Relaxed structures from a DFT study of these cases:
- a Si dangling bond (backed by three Si) with B in place of the Si near the interface of HfO2 on Si(001)
- a Si dangling bond (backed by three Si) near the interface of HfO2 on Si(001)

They can include metastable forms and reference structures, such as a clean host or a free molecule. Learned potentials proposed many of the starting structures, and made any amorphous part.

A periodic cell (BH3Hf39O90Si103), relaxed in r2SCAN:
236
Lattice="10.8885 0 0 0 10.8885 0 -0.3885 -0.5417 31.6355" pbc="T T T"
O 1.344 9.346 0.156
O 1.2 4.145 0.274
Si 7.646 8.382 0.378
Si 0.171 10.473 0.397
Si 5.375 10.718 0.43
Si 2.413 3.069 0.539
Si 10.874 5.184 0.648
Si 7.458 3.174 0.736
Si 5.84 4.968 0.718
Si 2.406 8.216 0.687
Si 1.245 1.308 1.679
Si 9.338 9.47 1.695
Si 6.551 1.335 1.851
Si 9.314 4.021 1.929
Si 3.986 4.099 1.926
Si 6.706 6.79 1.893
Si 3.942 9.499 1.877
Si 1.15 6.741 1.966
Si 8.027 -0.026 3.116
Si 2.562 0.008 3.179
Si 10.737 2.597 3.151
Si 5.293 8.12 3.23
Si 10.641 8.145 3.205
Si 5.229 2.654 3.289
Si 2.596 5.436 3.272
Si 8.061 5.466 3.299
Si 1.204 4.009 4.538
Si 1.171 9.513 4.529
Si 6.678 9.508 4.534
Si 3.887 1.308 4.634
Si 9.368 1.295 4.551
Si 6.64 4.057 4.583
Si 3.922 6.799 4.628
Si 9.395 6.797 4.661
Si 5.304 -0.049 5.929
Si 10.712 -0.047 5.934
Si 8.017 2.68 5.918
Si 10.771 5.392 5.94
Si 2.532 8.16 5.937
Si 2.537 2.687 5.962
Si 5.278 5.409 5.961
Si 8 8.16 5.954
Si 1.176 1.321 7.3
Si 6.654 1.32 7.305
Si 3.913 4.045 7.326
Si 9.381 4.042 7.282
Si 1.215 6.762 7.327
Si 6.643 6.787 7.3
Si 3.927 9.495 7.292
Si 9.364 9.494 7.329
Si 2.564 -0.028 8.637
Si 8.02 5.419 8.625
Si 8.004 -0.037 8.695
Si 5.287 2.678 8.675
Si 10.724 2.688 8.661
Si 2.571 5.404 8.709
Si 5.274 8.128 8.664
Si 10.72 8.12 8.682
Si 3.9 1.316 10.033
Si 9.378 1.34 10.035
Si 6.671 4.073 9.995
Si 9.355 6.744 10.04
Si 1.225 9.494 10.006
Si 1.192 4.021 10.057
Si 3.951 6.767 10.057
Si 6.622 9.479 10.051
Si -0.111 -0.013 11.365
Si 5.238 -0.048 11.404
Si 2.553 2.659 11.436
Si 8.029 2.739 11.365
Si 5.326 5.395 11.403
Si 10.719 5.388 11.41
Si 2.575 8.141 11.382
Si 7.964 8.076 11.404
Si 6.591 1.422 12.649
Si 9.384 9.491 12.624
Si 3.95 4.039 12.75
Si 1.232 6.754 12.717
Si 1.212 1.295 12.849
Si 9.374 4.043 12.82
Si 3.893 9.471 12.812
Si 6.632 6.72 12.855
Si 7.996 0.033 13.832
Si 10.715 8.118 13.994
Si 2.612 5.41 14.106
Si -0.114 2.717 14.204
Si 5.279 2.691 14.15
Si 8.022 5.359 14.244
Si 5.194 8.059 14.185
Si 2.543 -0.095 14.253
Si 6.689 9.567 15.161
Si 9.285 1.272 15.323
Si 9.516 6.74 15.459
Si 3.975 1.285 15.57
Si 6.595 4.021 15.626
Si 1.307 4.099 15.561
Si 1.24 9.247 15.554
Si 3.798 6.78 15.702
B 1.96 7.467 16.25
Si 8.124 8.312 16.439
Si 10.38 10.512 16.571
Si 0.507 6.001 16.736
Si 5.571 -0.023 16.753
Si 7.707 2.274 16.8
Si 2.917 2.94 16.89
Si 5.098 5.206 17.113
O 9.184 9.456 17.209
O 6.658 1.092 17.338
O 6.977 7.631 17.33
O 4.031 3.991 17.593
O 10.598 0.398 18.012
H 8.4 2.831 17.988
O 5.006 9.887 17.962
O 2.355 2.289 18.279
O 0.177 5.633 18.282
O 5.704 5.767 18.528
Hf 5.948 8.004 19.014
Hf 9.209 10.242 19.297
O 7.689 9.003 19.393
Hf 0.983 1.398 19.452
O 3.848 7.894 19.514
O 1.657 10.281 19.527
O 10.589 2.879 19.721
Hf 3.659 10.004 19.692
O 8.598 6.171 19.819
O 8.079 0.92 19.863
O 4.333 1.064 19.924
Hf 10.159 4.904 19.912
O 5.974 3.024 20.019
Hf 3.941 3.172 20.186
O 10.092 8.763 20.3
Hf 6.831 4.962 20.424
O 2.469 4.557 20.468
O 8.526 3.809 20.617
O 5.462 9.71 20.615
O 6.51 7.123 20.713
O 10.473 0.402 20.769
Hf 6.246 0.882 20.766
O 4.805 5.066 21.032
O 2.076 1.968 21.057
Hf 3.314 6.618 21.101
Hf 8.367 7.857 21.148
Hf 9.196 2.047 21.349
O 0.329 5.288 21.527
Hf 0.845 9.59 21.467
O 1.504 7.656 21.566
O 2.938 10.081 21.625
O 7.593 9.933 21.874
O 7.306 1.959 22.16
O 4.034 2.892 22.225
Hf 1.654 3.817 22.269
O 4.407 7.673 22.285
O 9.125 6.374 22.406
O -0.231 2.833 22.535
O 6.897 4.958 22.47
O 5.237 0.483 22.632
Hf 3.19 0.883 22.73
Hf 5.674 9.121 22.742
O 10.172 8.756 22.845
O 3.023 5.447 22.913
Hf 0.148 6.78 22.989
Hf 5.011 4.542 23.199
O 7.396 7.982 23.219
O 1.063 -0.233 23.251
O 9.201 0.787 23.398
O 2.027 2.272 23.669
Hf 8.603 9.771 23.702
O 0.852 5.053 24.044
Hf 7.826 6.024 24.002
Hf 0.194 1.49 24.074
Hf 6.786 1.505 24.075
O 1.63 7.742 24.333
O 5.995 3.265 24.371
O 6.655 10.371 24.432
O 3.297 -0.236 24.48
O 5.718 6.008 24.495
O 4.95 8.598 24.737
O 9.926 6.67 24.828
Hf 2.61 6.001 24.932
O 3.66 4.249 25.074
O 8.536 4.436 25.2
Hf 1.654 9.591 25.253
O 0.238 2.871 25.527
O 5.121 1.361 25.579
O 8.855 9.63 25.692
O 0.721 0.414 25.783
O 7.986 1.528 25.758
Hf 10.506 4.816 25.756
O 7.642 7.062 25.824
Hf 4.789 10.293 25.875
Hf 5.664 7.268 26.086
Hf 4.366 3.007 26.403
O 1.403 5.665 26.532
O 3.652 6.835 26.479
Hf 9.403 7.786 26.559
O 0.344 8.721 26.72
Hf 7.788 3.302 26.836
O 3.056 9.496 26.77
O 5.928 4.198 26.885
O 6.221 9.208 27.036
Hf 8.006 -0.119 27.299
O 2.497 2.707 27.338
O 9.767 3.394 27.347
Hf 0.472 1.838 27.35
O 9.885 6.005 27.5
O 4.492 0.338 27.927
O 9.817 0.505 27.859
O 7.096 1.715 28.014
Hf 2.32 6.67 28.105
O 6.11 6.743 28.103
O 8.891 8.908 28.206
O 1.432 0.228 28.54
O 7.819 4.339 28.732
O 3.665 5.298 28.678
Hf -0.072 9.73 28.682
O 4.726 2.962 28.758
Hf 3.123 9.935 28.784
Hf 5.847 4.899 28.874
Hf 10.077 4.635 29.013
O 1.642 8.467 28.984
O 0.52 2.982 29.087
O 6.936 -0.433 29.175
Hf 2.495 3.627 29.156
O 1.189 5.375 29.173
Hf 6.372 8.489 29.17
Hf 5.632 1.176 29.27
O 4.392 8.47 29.25
O 7.492 7.361 30.485
O 10.218 10.235 30.516
O 4.451 -0.008 30.657
O 2.777 2.431 30.735
O 5.369 4.86 30.796
H 7.28 2.289 30.893
O 9.773 5.11 30.915
H 2.669 6.994 31.167
O 6.103 9.027 31.582

A periodic cell (BH3Hf39O90Si103), relaxed in HSE06:
236
Lattice="10.8885 0 0 0 10.8885 0 -0.3885 -0.5417 31.6355" pbc="T T T"
O 1.353 9.356 0.185
O 1.196 4.142 0.313
Si 7.649 8.399 0.403
Si 0.179 10.48 0.41
Si 5.396 10.739 0.461
Si 2.413 3.074 0.565
Si 5.848 4.971 0.74
Si 10.876 5.188 0.664
Si 2.411 8.229 0.719
Si 7.462 3.183 0.781
Si 1.245 1.314 1.7
Si 9.345 9.481 1.713
Si 6.559 1.344 1.893
Si 3.991 4.104 1.945
Si 6.706 6.801 1.909
Si 3.949 9.517 1.898
Si 9.318 4.035 1.955
Si 1.151 6.748 1.983
Si 8.037 -0.02 3.139
Si 2.564 0.018 3.198
Si 10.739 2.604 3.168
Si 5.294 8.128 3.246
Si 10.641 8.151 3.22
Si 5.228 2.663 3.311
Si 2.599 5.443 3.286
Si 8.06 5.478 3.315
Si 1.206 4.015 4.549
Si 1.172 9.519 4.54
Si 6.682 9.514 4.547
Si 9.372 1.303 4.568
Si 6.64 4.067 4.595
Si 3.923 6.806 4.64
Si 3.886 1.317 4.652
Si 9.395 6.806 4.676
Si 5.305 -0.044 5.937
Si 10.714 -0.043 5.944
Si 8.015 2.687 5.926
Si 10.771 5.397 5.946
Si 2.531 8.165 5.944
Si 2.536 2.694 5.974
Si 5.277 5.416 5.969
Si 7.999 8.167 5.966
Si 1.176 1.325 7.306
Si 6.653 1.326 7.309
Si 9.38 4.048 7.285
Si 3.913 4.051 7.332
Si 1.214 6.767 7.331
Si 6.642 6.792 7.305
Si 3.926 9.499 7.295
Si 9.364 9.5 7.335
Si 2.563 -0.025 8.637
Si 8.018 5.422 8.624
Si 8.001 -0.032 8.695
Si 5.285 2.681 8.676
Si 10.721 2.691 8.661
Si 2.568 5.408 8.71
Si 5.27 8.131 8.664
Si 10.717 8.122 8.683
Si 3.897 1.318 10.029
Si 9.375 1.344 10.032
Si 6.669 4.076 9.99
Si 9.352 6.746 10.037
Si 1.223 9.497 10.002
Si 6.618 9.482 10.046
Si 1.188 4.023 10.052
Si 3.948 6.771 10.053
Si -0.115 -0.01 11.356
Si 5.234 -0.047 11.397
Si 2.548 2.659 11.426
Si 8.026 2.742 11.357
Si 5.323 5.397 11.394
Si 10.714 5.388 11.402
Si 2.571 8.143 11.374
Si 7.957 8.077 11.394
Si 6.589 1.423 12.636
Si 9.377 9.492 12.608
Si 3.945 4.039 12.733
Si 1.227 6.755 12.703
Si 1.207 1.296 12.836
Si 9.37 4.043 12.809
Si 6.628 6.722 12.843
Si 3.889 9.472 12.802
Si 7.99 0.031 13.816
Si 10.707 8.118 13.973
Si 5.272 2.691 14.13
Si 2.606 5.409 14.085
Si 2.537 -0.095 14.236
Si -0.118 2.716 14.187
Si 8.016 5.361 14.227
Si 5.188 8.059 14.171
Si 6.682 9.568 15.146
Si 9.282 1.267 15.304
Si 9.508 6.745 15.436
Si 3.97 1.286 15.547
Si 1.304 4.1 15.536
Si 1.227 9.245 15.525
Si 6.586 4.024 15.601
Si 3.792 6.773 15.677
B 1.949 7.462 16.218
Si 8.121 8.318 16.423
Si 10.375 10.508 16.558
Si 5.562 -0.021 16.735
Si 0.492 5.994 16.708
Si 7.698 2.274 16.764
Si 2.913 2.941 16.866
Si 5.092 5.207 17.093
O 9.181 9.456 17.196
O 6.65 1.097 17.302
O 6.979 7.648 17.322
O 4.024 3.992 17.559
O 10.602 0.386 18
H 8.389 2.825 17.955
O 5.001 9.902 17.953
O 2.345 2.284 18.245
O 0.158 5.624 18.251
O 5.697 5.767 18.504
Hf 5.954 8.006 19.008
Hf 9.214 10.239 19.288
Hf 0.991 1.398 19.437
O 7.699 8.994 19.398
O 3.858 7.903 19.514
O 1.667 10.288 19.523
O 10.595 2.875 19.718
Hf 3.669 10.009 19.694
O 8.607 6.166 19.83
O 8.083 0.908 19.867
O 4.338 1.07 19.938
Hf 10.164 4.9 19.898
O 5.976 3.023 20.039
Hf 3.948 3.177 20.205
O 10.093 8.769 20.303
Hf 6.837 4.96 20.433
O 2.48 4.567 20.474
O 8.534 3.806 20.603
O 5.471 9.717 20.611
O 6.517 7.113 20.698
O 10.481 0.403 20.752
Hf 6.251 0.882 20.774
O 2.085 1.982 21.041
O 4.813 5.066 21.038
Hf 3.323 6.622 21.105
Hf 8.368 7.853 21.146
Hf 9.205 2.046 21.337
O 0.328 5.287 21.52
Hf 0.846 9.591 21.461
O 1.507 7.658 21.565
O 2.936 10.088 21.619
O 7.591 9.925 21.884
O 7.323 1.947 22.167
O 4.03 2.899 22.233
Hf 1.654 3.82 22.266
O 4.415 7.678 22.282
O 9.13 6.38 22.413
O -0.227 2.827 22.529
O 6.902 4.957 22.475
O 5.239 0.486 22.634
Hf 3.188 0.884 22.726
Hf 5.68 9.123 22.747
O 10.18 8.758 22.845
O 3.029 5.455 22.914
Hf 0.15 6.781 22.987
O 1.074 -0.232 23.248
Hf 5.014 4.548 23.205
O 7.4 7.978 23.217
O 9.218 0.774 23.401
O 2.026 2.271 23.657
Hf 8.605 9.767 23.702
O 0.858 5.057 24.043
Hf 7.832 6.023 24.009
Hf 0.198 1.489 24.07
Hf 6.781 1.505 24.08
O 1.63 7.74 24.335
O 5.983 3.259 24.372
O 6.657 10.371 24.428
O 3.307 -0.241 24.475
O 5.733 6.005 24.502
O 4.964 8.592 24.743
O 9.929 6.661 24.83
Hf 2.609 6.002 24.931
O 3.668 4.258 25.073
O 8.541 4.432 25.212
Hf 1.66 9.595 25.245
O 0.239 2.866 25.528
O 5.123 1.357 25.589
O 8.852 9.621 25.692
O 0.734 0.417 25.776
O 7.978 1.524 25.762
Hf 10.51 4.811 25.758
O 7.649 7.059 25.829
Hf 4.799 10.287 25.873
Hf 5.674 7.263 26.096
Hf 4.373 3.01 26.399
O 1.409 5.661 26.53
O 3.655 6.83 26.48
Hf 9.415 7.783 26.557
O 0.345 8.732 26.713
O 3.065 9.497 26.761
Hf 7.8 3.295 26.853
O 5.938 4.181 26.9
O 6.221 9.194 27.04
Hf 8.022 -0.124 27.305
Hf 0.486 1.834 27.347
O 2.51 2.703 27.342
O 9.782 3.396 27.35
O 9.9 6.001 27.503
O 4.51 0.32 27.935
O 9.834 0.498 27.857
O 7.125 1.707 28.031
Hf 2.326 6.649 28.102
O 6.107 6.734 28.118
O 8.911 8.907 28.203
O 1.443 0.219 28.538
O 7.828 4.334 28.735
O 3.675 5.282 28.683
Hf -0.063 9.727 28.685
O 4.736 2.946 28.77
Hf 3.128 9.925 28.762
Hf 5.85 4.883 28.888
Hf 10.091 4.629 29.018
O 1.654 8.453 28.966
O 0.532 2.977 29.082
O 6.951 -0.445 29.169
Hf 2.504 3.614 29.166
O 1.204 5.358 29.176
Hf 6.376 8.484 29.177
Hf 5.649 1.161 29.274
O 4.404 8.489 29.275
O 7.488 7.381 30.511
O 10.241 10.23 30.525
O 4.499 0.023 30.691
O 2.766 2.44 30.761
O 5.387 4.838 30.812
H 7.289 2.292 30.942
O 9.792 5.099 30.921
H 2.672 7.007 31.201
O 6.117 9.046 31.624

A periodic cell (BH3Hf39O90Si103, charge -1, net moment 1 μB), relaxed in HSE06:
236
Lattice="10.8885 0 0 0 10.8885 0 -0.3885 -0.5417 31.6355" pbc="T T T"
O 6.571 9.623 0.042
O 1.403 9.369 0.172
O 1.231 4.151 0.313
Si 7.683 8.405 0.414
Si 0.21 10.471 0.408
Si 5.496 10.791 0.539
Si 2.431 3.062 0.574
Si 5.885 4.957 0.742
Si 0.015 5.191 0.664
Si 2.464 8.248 0.719
Si 7.513 3.181 0.806
Si 1.264 1.309 1.711
Si 9.39 9.471 1.727
Si 4.027 4.087 1.944
Si 6.735 6.798 1.909
Si 3.999 9.538 1.905
Si 6.641 1.364 1.975
Si 9.358 4.043 1.978
Si 1.195 6.756 1.973
Si 2.595 0.019 3.209
Si 8.102 -0.029 3.181
Si 10.772 2.604 3.186
Si 10.686 8.145 3.231
Si 5.264 2.672 3.344
Si 2.636 5.438 3.28
Si 8.089 5.484 3.328
Si 5.327 8.13 3.252
Si 9.421 1.302 4.601
Si 1.245 4.016 4.558
Si 6.674 4.077 4.62
Si 3.956 6.801 4.643
Si 1.208 9.518 4.554
Si 6.718 9.507 4.564
Si 3.915 1.316 4.668
Si 9.429 6.807 4.687
Si 5.334 -0.051 5.95
Si 8.046 2.683 5.944
Si 10.757 -0.046 5.971
Si 2.568 2.694 5.991
Si 5.308 5.421 5.99
Si 10.802 5.393 5.956
Si 2.562 8.155 5.951
Si 8.033 8.164 5.985
Si 1.212 1.325 7.33
Si 6.68 1.321 7.324
Si 9.413 4.045 7.298
Si 3.944 4.051 7.35
Si 1.243 6.763 7.345
Si 6.674 6.792 7.326
Si 3.953 9.488 7.303
Si 9.395 9.498 7.355
Si 8.052 5.417 8.641
Si 2.593 -0.04 8.651
Si 8.026 -0.036 8.713
Si 5.312 2.675 8.693
Si 10.75 2.691 8.679
Si 2.594 5.404 8.728
Si 5.293 8.125 8.679
Si 10.746 8.117 8.701
Si 3.921 1.303 10.039
Si 9.401 1.342 10.046
Si 6.697 4.074 10.004
Si 1.249 9.491 10.023
Si 1.214 4.022 10.075
Si 9.382 6.74 10.058
Si 3.972 6.766 10.075
Si 6.637 9.476 10.058
Si 5.252 -0.058 11.412
Si -0.099 -0.017 11.371
Si 2.57 2.637 11.432
Si 8.053 2.741 11.372
Si -0.135 5.396 11.433
Si 5.343 5.38 11.41
Si 2.591 8.134 11.398
Si 7.97 8.068 11.401
Si 6.611 1.414 12.639
Si 9.389 9.477 12.611
Si 3.964 4.008 12.738
Si 9.399 4.045 12.825
Si 1.267 6.752 12.755
Si 3.907 9.463 12.826
Si 1.226 1.286 12.854
Si 6.644 6.713 12.859
Si 8.008 0.022 13.809
Si -0.15 8.144 13.991
Si 5.296 2.675 14.134
Si 2.67 5.395 14.104
Si -0.089 2.72 14.206
Si 8.044 5.363 14.241
Si 5.193 8.033 14.195
Si 2.538 -0.115 14.262
Si 6.691 9.564 15.141
Si 9.29 1.267 15.298
Si 9.542 6.753 15.438
Si 3.98 1.282 15.556
Si 6.601 4.019 15.603
Si 1.333 4.119 15.55
Si 1.246 9.213 15.56
Si 3.767 6.77 15.704
B 1.961 7.474 16.28
Si 8.144 8.32 16.406
Si 10.406 10.519 16.538
Si 5.577 -0.024 16.729
Si 0.553 6.049 16.704
Si 7.708 2.268 16.75
Si 2.935 2.954 16.875
Si 5.109 5.225 17.082
O 9.197 9.466 17.19
O 6.663 1.091 17.308
O 7.009 7.652 17.323
O 4.052 3.996 17.591
H 8.406 2.814 17.94
O 10.6 0.408 17.993
O 5.021 9.897 17.96
O 0.144 5.605 18.227
O 2.385 2.309 18.283
O 5.736 5.763 18.509
Hf 5.96 8.005 18.981
Hf 9.213 10.235 19.256
Hf 0.984 1.392 19.408
O 7.692 9.001 19.4
O 3.863 7.894 19.515
O 1.659 10.287 19.514
O 10.595 2.874 19.713
Hf 3.66 9.99 19.67
O 8.073 0.897 19.849
O 8.602 6.18 19.825
O 4.314 1.059 19.937
Hf 10.157 4.906 19.855
O 5.951 3.013 20.022
Hf 3.92 3.171 20.135
O 10.088 8.768 20.282
Hf 6.816 4.971 20.389
O 8.509 3.804 20.537
O 2.458 4.56 20.454
O 5.454 9.722 20.611
O 10.473 0.403 20.738
Hf 6.236 0.891 20.747
O 6.508 7.127 20.695
O 2.063 1.971 21.03
O 4.791 5.066 21.003
Hf 3.307 6.611 21.076
Hf 8.365 7.849 21.131
Hf 9.194 2.06 21.284
Hf 0.831 9.582 21.434
O 0.308 5.276 21.5
O 1.486 7.649 21.552
O 2.92 10.085 21.606
O 7.568 9.916 21.889
O 7.325 1.951 22.132
O 4.005 2.9 22.194
Hf 1.636 3.803 22.233
O 4.391 7.662 22.268
O 6.879 4.963 22.442
O 9.106 6.363 22.408
O -0.253 2.812 22.516
O 5.24 0.504 22.619
Hf 3.193 0.897 22.681
Hf 5.662 9.105 22.715
O 10.142 8.735 22.82
O 3.011 5.433 22.895
Hf 0.127 6.761 22.965
O 1.028 -0.276 23.249
Hf 5.001 4.527 23.166
O 7.374 7.965 23.22
O 9.176 0.763 23.422
O 2.005 2.248 23.633
Hf 8.583 9.747 23.69
Hf 0.175 1.471 24.044
Hf 6.786 1.497 24.039
O 0.833 5.037 24.023
Hf 7.796 6.01 23.988
O 6.003 3.251 24.314
O 1.609 7.71 24.318
O 3.29 -0.245 24.439
O 6.615 10.366 24.429
O 5.695 5.986 24.485
O 4.939 8.57 24.72
O 9.902 6.644 24.817
Hf 2.59 5.964 24.902
O 3.647 4.218 25.063
O 8.511 4.415 25.19
Hf 1.632 9.583 25.182
O 0.204 2.844 25.507
O 5.103 1.369 25.571
Hf 10.473 4.788 25.734
O 8.807 9.596 25.683
O 0.718 0.404 25.76
O 7.947 1.508 25.759
O 7.613 7.024 25.834
Hf 4.802 10.285 25.816
Hf 5.636 7.247 26.081
Hf 4.324 2.983 26.413
O 1.38 5.608 26.501
O 3.621 6.79 26.472
Hf 9.385 7.763 26.536
O 0.31 8.723 26.674
O 3.056 9.451 26.691
Hf 7.758 3.285 26.83
O 5.895 4.168 26.883
O 6.182 9.181 27.023
Hf 7.988 -0.125 27.282
Hf 0.446 1.814 27.325
O 2.459 2.68 27.342
O 9.744 3.374 27.33
O 9.882 5.981 27.489
O 9.806 0.47 27.846
O 4.467 0.316 27.915
O 7.113 1.712 28.03
Hf 2.259 6.587 28.068
O 6.032 6.738 28.128
O 8.885 8.879 28.194
O 1.412 0.186 28.512
Hf 3.075 9.878 28.639
O 4.693 2.936 28.749
O 7.794 4.342 28.712
O 3.624 5.258 28.696
Hf -0.103 9.699 28.667
Hf 5.805 4.871 28.873
O 1.626 8.4 28.908
Hf 10.036 4.6 29.006
O 6.939 -0.448 29.131
O 0.48 2.939 29.077
Hf 2.451 3.579 29.172
O 1.152 5.315 29.163
Hf 6.371 8.489 29.174
Hf 5.617 1.148 29.261
O 4.419 8.605 29.359
O 7.487 7.394 30.513
O 10.25 10.198 30.521
O 4.668 0.176 30.821
O 2.746 2.404 30.751
O 5.406 4.806 30.808
O 9.792 5.069 30.921
H 7.35 2.268 30.979
H 2.72 7.024 31.198

A periodic cell (BH3Hf39O90Si103, charge -2), relaxed in HSE06:
236
Lattice="10.8885 0 0 0 10.8885 0 -0.3885 -0.5417 31.6355" pbc="T T T"
O 6.572 9.637 0.063
O 1.404 9.375 0.175
O 1.23 4.16 0.316
Si 7.678 8.414 0.421
Si 0.208 10.474 0.41
Si 2.426 3.065 0.582
Si 5.506 10.81 0.563
Si 5.884 4.962 0.746
Si 0.012 5.198 0.669
Si 2.466 8.258 0.729
Si 7.514 3.187 0.82
Si 1.259 1.313 1.72
Si 9.389 9.475 1.735
Si 6.731 6.804 1.916
Si 3.999 9.551 1.917
Si 6.648 1.375 2.001
Si 4.026 4.09 1.95
Si 9.359 4.053 1.989
Si 1.194 6.763 1.98
Si 2.592 0.026 3.221
Si 8.106 -0.025 3.199
Si 10.769 2.611 3.2
Si 10.685 8.151 3.241
Si 2.634 5.442 3.289
Si 8.085 5.492 3.34
Si 5.325 8.137 3.263
Si 5.262 2.681 3.362
Si 9.422 1.308 4.618
Si 1.244 4.022 4.571
Si 6.672 4.085 4.636
Si 1.205 9.524 4.567
Si 6.717 9.512 4.579
Si 3.912 1.323 4.683
Si 3.954 6.806 4.654
Si 9.426 6.814 4.7
Si 5.33 -0.047 5.966
Si 10.757 -0.04 5.989
Si 2.566 2.701 6.009
Si 8.044 2.689 5.961
Si 5.306 5.429 6.007
Si 10.8 5.399 5.97
Si 2.558 8.158 5.963
Si 8.032 8.17 6.002
Si 6.678 1.326 7.341
Si 9.412 4.051 7.316
Si 6.673 6.799 7.345
Si 3.949 9.488 7.319
Si 1.212 1.33 7.35
Si 3.942 4.057 7.368
Si 1.241 6.768 7.363
Si 9.394 9.504 7.374
Si 2.589 -0.038 8.669
Si 8.025 -0.03 8.731
Si 5.31 2.68 8.711
Si 10.749 2.697 8.701
Si 2.593 5.411 8.749
Si 8.052 5.425 8.66
Si 5.289 8.129 8.699
Si 10.745 8.123 8.723
Si 6.694 4.083 10.021
Si 1.246 9.496 10.049
Si 3.915 1.307 10.053
Si 9.399 1.347 10.066
Si 1.214 4.029 10.098
Si 9.383 6.746 10.081
Si 3.97 6.77 10.099
Si 6.636 9.48 10.074
Si 5.249 -0.053 11.424
Si -0.105 -0.013 11.393
Si 2.569 2.637 11.447
Si 8.054 2.753 11.386
Si 5.339 5.379 11.432
Si 2.586 8.134 11.422
Si 7.965 8.074 11.414
Si -0.123 5.414 11.459
Si 6.606 1.425 12.642
Si 9.376 9.484 12.63
Si 3.967 3.995 12.76
Si 9.404 4.054 12.84
Si 1.282 6.758 12.803
Si 3.906 9.467 12.843
Si 1.222 1.291 12.875
Si 6.646 6.715 12.875
Si 8 0.035 13.801
Si -0.138 8.158 14.004
Si 5.305 2.669 14.14
Si 2.683 5.406 14.124
Si -0.085 2.728 14.225
Si 5.193 8.032 14.207
Si 2.53 -0.111 14.277
Si 8.049 5.375 14.253
Si 6.686 9.582 15.141
Si 9.273 1.28 15.297
Si 9.55 6.77 15.44
Si 3.982 1.287 15.565
Si 6.603 4.021 15.607
Si 1.343 4.13 15.562
Si 1.257 9.204 15.568
Si 3.756 6.782 15.717
B 1.954 7.465 16.222
Si 8.15 8.338 16.386
Si 10.419 10.541 16.512
Si 5.581 -0.011 16.726
Si 7.7 2.274 16.743
Si 0.575 6.08 16.678
Si 2.947 2.969 16.873
Si 5.119 5.24 17.074
O 9.205 9.483 17.182
O 6.658 1.103 17.328
O 7.029 7.669 17.328
O 4.065 4.007 17.616
H 8.405 2.826 17.927
O 10.606 0.427 17.984
O 5.031 9.905 17.97
O 0.139 5.617 18.205
O 2.409 2.33 18.302
O 5.755 5.774 18.513
Hf 5.967 8.018 18.962
Hf 9.215 10.244 19.228
Hf 0.982 1.398 19.385
O 7.689 9.018 19.406
O 3.865 7.905 19.521
O 1.66 10.299 19.514
O 10.602 2.89 19.706
Hf 3.66 9.994 19.657
O 8.072 0.903 19.838
Hf 10.161 4.928 19.82
O 8.607 6.206 19.827
O 4.301 1.069 19.947
O 5.94 3.021 20.021
Hf 3.906 3.183 20.086
O 10.089 8.783 20.268
O 2.45 4.572 20.443
Hf 6.808 4.995 20.364
O 8.5 3.821 20.488
O 5.446 9.742 20.617
O 10.471 0.418 20.729
Hf 6.233 0.915 20.732
O 6.507 7.148 20.694
O 2.051 1.979 21.022
O 4.784 5.082 20.987
Hf 3.301 6.619 21.062
Hf 8.369 7.863 21.122
Hf 9.194 2.087 21.239
Hf 0.825 9.592 21.419
O 0.299 5.281 21.488
O 1.476 7.658 21.548
O 2.913 10.099 21.605
O 7.561 9.922 21.898
O 7.34 1.966 22.114
O 3.988 2.92 22.171
Hf 1.63 3.803 22.212
O 4.382 7.666 22.265
O 6.87 4.976 22.426
O 9.096 6.364 22.41
O -0.267 2.812 22.509
O 5.249 0.536 22.614
Hf 3.202 0.922 22.652
Hf 5.656 9.108 22.698
O 10.119 8.729 22.804
O 3.002 5.434 22.888
Hf 0.117 6.761 22.953
Hf 4.995 4.528 23.141
O 7.36 7.967 23.226
O 0.996 -0.292 23.254
O 9.151 0.765 23.459
O 1.996 2.245 23.619
Hf 8.573 9.743 23.689
Hf 0.164 1.471 24.031
Hf 6.798 1.501 24.016
O 0.821 5.038 24.016
Hf 7.782 6.012 23.978
O 6.008 3.25 24.279
O 1.599 7.707 24.315
O 3.284 -0.236 24.42
O 6.597 10.374 24.428
O 5.678 5.984 24.48
O 4.928 8.571 24.713
O 9.892 6.645 24.816
Hf 2.581 5.957 24.889
O 3.637 4.211 25.06
O 8.497 4.416 25.188
Hf 1.624 9.59 25.158
O 0.188 2.843 25.499
O 5.094 1.384 25.57
Hf 10.46 4.788 25.725
O 8.784 9.593 25.686
O 0.716 0.41 25.757
O 7.927 1.508 25.771
O 7.598 7.019 25.836
Hf 4.798 10.295 25.792
Hf 5.621 7.25 26.071
Hf 4.303 2.981 26.418
O 1.369 5.598 26.492
O 3.607 6.785 26.467
Hf 9.373 7.763 26.53
O 0.295 8.73 26.663
O 3.051 9.45 26.668
Hf 7.743 3.285 26.826
O 5.879 4.164 26.881
O 6.166 9.185 27.019
Hf 7.973 -0.121 27.279
Hf 0.431 1.814 27.316
O 2.439 2.679 27.346
O 9.73 3.374 27.327
O 9.874 5.982 27.488
O 9.795 0.467 27.842
O 4.452 0.323 27.914
O 7.108 1.721 28.045
Hf 2.241 6.576 28.056
O 6.008 6.74 28.128
O 8.875 8.875 28.195
O 1.401 0.182 28.506
Hf 3.059 9.873 28.607
O 7.781 4.351 28.709
O 3.606 5.255 28.697
Hf -0.116 9.695 28.66
O 4.677 2.938 28.753
Hf 5.788 4.872 28.872
O 1.616 8.39 28.892
Hf 10.02 4.598 29.003
O 6.928 -0.448 29.127
O 0.461 2.934 29.078
Hf 2.432 3.575 29.177
O 1.137 5.31 29.161
Hf 6.359 8.492 29.168
Hf 5.605 1.15 29.263
O 4.413 8.634 29.372
O 7.471 7.405 30.517
O 10.249 10.193 30.52
O 2.732 2.402 30.755
O 5.404 4.807 30.809
O 4.696 0.212 30.853
O 9.787 5.067 30.922
H 7.351 2.267 30.995
H 2.723 7.033 31.209
